Relaxed structures: P-3m1 SrZn2As2(10-11) on F-43m AlAs(110)

2 cells of SrZn2As2(10-11) on 3 of AlAs(110), with [1-210] along [1-10]; the film is strained by +4.8% and −4.6% in the plane and −0.1% along its normal. The learned potential PET-MAD placed the film on the substrate, for up to three pairs of terminations. DFT then relaxed up to 6 Å on each side of the interface, with the rest of the substrate held and the rest of the film rigid, and the same atoms of each slab alone.

The interface (27 Al, 55 As, 14 Sr and 28 Zn atoms), relaxed in r2SCAN+rVV10:
124
Lattice="4.0073 0 0 0 17.0016 0 0 0 53.76" pbc="T T F"
As 2 4.08 7.395
As 2 9.747 7.395
As 2 15.415 7.395
Al 4.004 5.238 8.074
Al 4.004 10.905 8.074
Al 4.004 16.573 8.074
Al 2.004 2.849 9.517
Al 2.004 8.516 9.517
Al 2.004 14.183 9.517
As 4.007 1.425 9.63
As 4.007 7.093 9.63
As 4.007 12.76 9.63
As 2.005 4.222 11.593
Al 0.002 5.652 11.633
As 2.005 9.889 11.593
Al 0.002 11.32 11.633
As 2.005 15.556 11.593
Al 0.002 16.987 11.633
As 0 1.417 13.616
Al 2.004 2.834 13.616
As 0 7.084 13.616
Al 2.004 8.501 13.616
As 0 12.751 13.616
Al 2.004 14.168 13.616
Al 0 0 15.619
As 2.004 4.25 15.619
Al 0 5.667 15.619
As 2.004 9.918 15.619
Al 0 11.334 15.619
As 2.004 15.585 15.619
As 0 1.417 17.623
Al 2.004 2.834 17.623
As 0 7.084 17.623
Al 2.004 8.501 17.623
As 0 12.751 17.623
Al 2.004 14.168 17.623
Al 4.007 11.236 19.535
As 2.003 15.663 19.53
Al 4.006 0.043 19.635
As 2.003 4.289 19.623
Al 0 5.712 19.729
As 2.003 9.798 19.708
As 4.006 12.911 21.333
Al 2.002 14.262 21.487
Al 2.002 2.816 21.579
As 4.006 1.415 21.651
Al 2.003 8.417 21.833
As 4.006 6.969 21.96
Al 0 11.186 22.895
As 2.001 15.514 23.514
Al 4.005 16.863 23.586
As 2.001 3.871 23.733
As 2.003 10.107 23.68
Al 4.005 5.184 23.888
Zn 2 15.402 25.964
Zn 4.003 7.175 26.173
As 4.003 16.884 26.301
Sr 2 2.27 26.418
Sr 4.003 10.71 26.45
As 1.999 8.344 26.579
As 4.003 4.805 26.679
As 1.999 13.085 26.799
Zn 4.003 14.245 27.619
Zn 1.999 5.949 27.687
Zn 4.003 0.438 28.831
Zn 1.999 8.856 29.01
As 2 1.697 29.582
As 4.003 10.158 29.642
Sr 4.003 4.082 29.82
Sr 1.999 12.573 29.847
As 4.002 15.092 29.98
As 1.998 6.475 30.113
Zn 4.001 7.831 30.783
Zn 1.997 16.332 30.783
Zn 2.002 2.115 32.111
Zn 4.006 10.616 32.111
As 0 3.4 32.875
As 2.004 11.901 32.875
Sr 2.001 5.826 33.069
Sr 4.005 14.327 33.069
As 4.003 8.259 33.268
As 1.999 16.759 33.268
Zn 4.001 1.043 34.031
Zn 1.997 9.543 34.031
Zn 4.006 3.827 35.358
Zn 2.002 12.328 35.358
As 2.004 5.112 36.122
As 0 13.613 36.122
Sr 4.005 7.538 36.316
Sr 2.001 16.039 36.316
As 4.003 1.47 36.515
As 1.999 9.971 36.515
Zn 1.997 2.755 37.278
Zn 4.001 11.255 37.278
Zn 2.002 5.539 38.606
Zn 4.006 14.04 38.606
As 0 6.824 39.37
As 2.004 15.325 39.37
Sr 4.005 0.75 39.563
Sr 2.001 9.25 39.563
As 1.999 3.182 39.763
As 4.003 11.683 39.763
Zn 4.001 4.467 40.526
Zn 1.997 12.967 40.526
Zn 4.006 7.251 41.853
Zn 2.002 15.752 41.853
As 4.004 0.068 42.572
As 2.001 8.569 42.572
Sr 1.997 2.502 42.788
Sr 4 11.003 42.788
As 4.002 4.92 43.014
As 1.998 13.421 43.014
Zn 1.999 6.232 43.772
Zn 4.003 14.732 43.772
Zn 4.002 0.774 44.949
Zn 1.998 9.275 44.949
As 1.998 1.881 45.941
As 4.002 10.382 45.941
Sr 3.999 4.296 46.07
Sr 1.996 12.797 46.07
As 1.998 6.658 46.27
As 4.001 15.159 46.27
Zn 4.002 7.982 46.383
Zn 1.998 16.483 46.383

The strained slab of P-3m1 SrZn2As2(10-11) alone (28 As, 14 Sr and 28 Zn atoms), relaxed in r2SCAN+rVV10:
70
Lattice="4.0073 0 0 0 17.0016 0 0 0 33.6" pbc="T T F"
Zn 4.003 7.112 6.771
As 1.999 8.424 6.838
Zn 1.999 15.613 6.771
As 4.003 16.924 6.838
Sr 1.999 2.272 7.057
Sr 4.002 10.772 7.057
As 4.003 4.699 7.185
As 1.999 13.2 7.185
Zn 1.999 5.783 8.155
Zn 4.002 14.284 8.155
Zn 4.005 0.368 9.332
Zn 2.001 8.869 9.332
As 2.001 1.651 10.11
As 4.005 10.152 10.11
Sr 4.004 4.067 10.328
Sr 2 12.568 10.328
As 2 6.521 10.533
As 4.004 15.021 10.533
Zn 4.004 7.821 11.268
Zn 2.001 16.322 11.268
Zn 2.005 2.105 12.595
Zn 0.002 10.606 12.595
As 0.003 3.39 13.359
As 2.007 11.89 13.359
Sr 2.004 5.816 13.553
Sr 0.001 14.317 13.553
As 4.006 8.248 13.752
As 2.002 16.749 13.752
Zn 4.004 1.032 14.515
Zn 2.001 9.533 14.515
Zn 0.002 3.817 15.842
Zn 2.005 12.318 15.842
As 2.007 5.102 16.606
As 0.003 13.602 16.606
Sr 0.001 7.528 16.8
Sr 2.004 16.029 16.8
As 4.006 1.46 16.999
As 2.002 9.96 16.999
Zn 2.001 2.744 17.762
Zn 4.004 11.245 17.762
Zn 2.005 5.529 19.09
Zn 0.002 14.03 19.09
As 0.003 6.814 19.854
As 2.007 15.315 19.854
Sr 0.001 0.739 20.047
Sr 2.004 9.24 20.047
As 2.002 3.172 20.247
As 4.006 11.672 20.247
Zn 4.004 4.456 21.009
Zn 2.001 12.957 21.009
Zn 0.002 7.241 22.337
Zn 2.005 15.742 22.337
As 0 0.058 23.056
As 2.004 8.559 23.056
Sr 2 2.492 23.273
Sr 4.003 10.992 23.273
As 4.005 4.91 23.498
As 2.001 13.411 23.498
Zn 2.002 6.221 24.256
Zn 4.006 14.722 24.256
Zn 4.005 0.764 25.433
Zn 2.001 9.265 25.433
As 2.001 1.871 26.425
As 4.005 10.372 26.425
Sr 4.003 4.285 26.554
Sr 1.999 12.786 26.554
As 2.001 6.648 26.754
As 4.004 15.149 26.754
Zn 4.005 7.971 26.867
Zn 2.001 16.472 26.867
